Relaxed surfaces of La2Pt2InSnGe2 (Immm)

Miller indices refer to the conventional cell with roughly a = 4.5 Å, b = 9.4 Å, c = 17.4 Å. A slab's termination, or an adsorbate's site, needn't be the most stable one. Unless it was free, the lattice is the bulk crystal's, which may come from another functional.

A (001) slab with CH3 added as an adsorbate (1 C, 8 Ge, 3 H, 4 In, 8 La, 8 Pt and 4 Sn atoms), relaxed in r2SCAN with the first 18 atoms held:
36
Lattice="9.0306 0 0 0 9.4072 0 0 0 24.2723" pbc="T T F"
La 0.091 2.263 7.118
La 0.091 7.145 7.118
Sn 6.886 0 7.738
Sn 2.235 0 7.755
In 6.818 4.704 7.908
In 2.287 4.704 7.992
Pt 6.824 2.321 9.244
Pt 6.824 7.086 9.244
Pt 2.252 2.292 9.343
Pt 2.252 7.116 9.343
Ge 4.511 3.325 9.77
Ge 4.511 6.082 9.77
La 4.496 0 10.053
Ge 0.037 3.277 10.084
Ge 0.037 6.131 10.084
La 0.051 0 10.279
La 6.722 4.704 11.493
La 2.277 4.704 11.719
Ge 6.726 1.436 11.683
Ge 6.726 7.971 11.684
Ge 2.244 1.362 12.065
Ge 2.243 8.045 12.065
Pt 4.517 2.408 12.444
Pt 4.517 6.999 12.443
Pt 8.949 2.357 12.551
Pt 8.949 7.049 12.551
In 4.421 -0.001 13.815
In 8.997 0 13.942
Sn 8.987 4.704 13.949
Sn 4.517 4.704 14.017
La 6.621 2.428 14.656
La 6.623 6.978 14.657
C 8.269 4.712 16.143
H 7.179 4.703 16.339
H 8.712 3.848 16.646
H 8.696 5.59 16.636

A (001) slab (8 Ge, 4 In, 8 La, 8 Pt and 4 Sn atoms), relaxed in r2SCAN with the first 18 atoms held:
32
Lattice="9.0306 0 0 0 9.4072 0 0 0 24.2723" pbc="T T F"
La 0.091 2.263 7.118
La 0.091 7.145 7.118
Sn 6.886 0 7.738
Sn 2.235 0 7.755
In 6.818 4.704 7.908
In 2.287 4.704 7.992
Pt 6.824 2.321 9.244
Pt 6.824 7.086 9.244
Pt 2.252 2.292 9.343
Pt 2.252 7.116 9.343
Ge 4.511 3.325 9.77
Ge 4.511 6.082 9.77
La 4.496 0 10.053
Ge 0.037 3.277 10.084
Ge 0.037 6.131 10.084
La 0.051 0 10.279
La 6.722 4.704 11.493
La 2.277 4.704 11.719
Ge 6.735 1.427 11.69
Ge 6.735 7.98 11.69
Ge 2.263 1.383 12.002
Ge 2.263 8.024 12.002
Pt 4.518 2.412 12.433
Pt 4.518 6.995 12.433
Pt 8.977 2.382 12.532
Pt 8.977 7.025 12.532
In 4.496 0 13.779
In 9.007 0 13.862
Sn 4.554 4.704 14.017
Sn 8.908 4.704 14.036
La 6.689 2.44 14.662
La 6.689 6.968 14.662
